Relaxed structures from a DFT study of a free-standing 0.43 nm diameter [100] nanowire of RhSi (Pnma); 6 atoms per repeat

They can include metastable forms, forms that only their symmetry keeps from distorting, and reference structures, such as a clean host or a free molecule. Many lattices were held, and may come from another functional.

A wire (3 Rh and 3 Si atoms), relaxed in PBEsol:
6
Lattice="5.5466 0 0 0 15.2 0 0 -7.6 13.1636" pbc="T F F"
Rh 0.548 3.211 4.835
Si 4.303 3.627 6.094
Si 1.247 4.961 6.119
Si 1.262 2.599 6.911
Rh 2.761 4.163 7.634
Rh 5.542 4.239 7.898

A wire (3 Rh and 3 Si atoms), relaxed in r2SCAN:
6
Lattice="5.5466 0 0 0 15.2 0 0 -7.6 13.1636" pbc="T F F"
Rh 0.539 3.265 4.81
Si 4.306 3.648 6.091
Si 1.241 4.97 6.156
Si 1.25 2.591 6.872
Rh 2.756 4.125 7.643
Rh 5.54 4.201 7.92
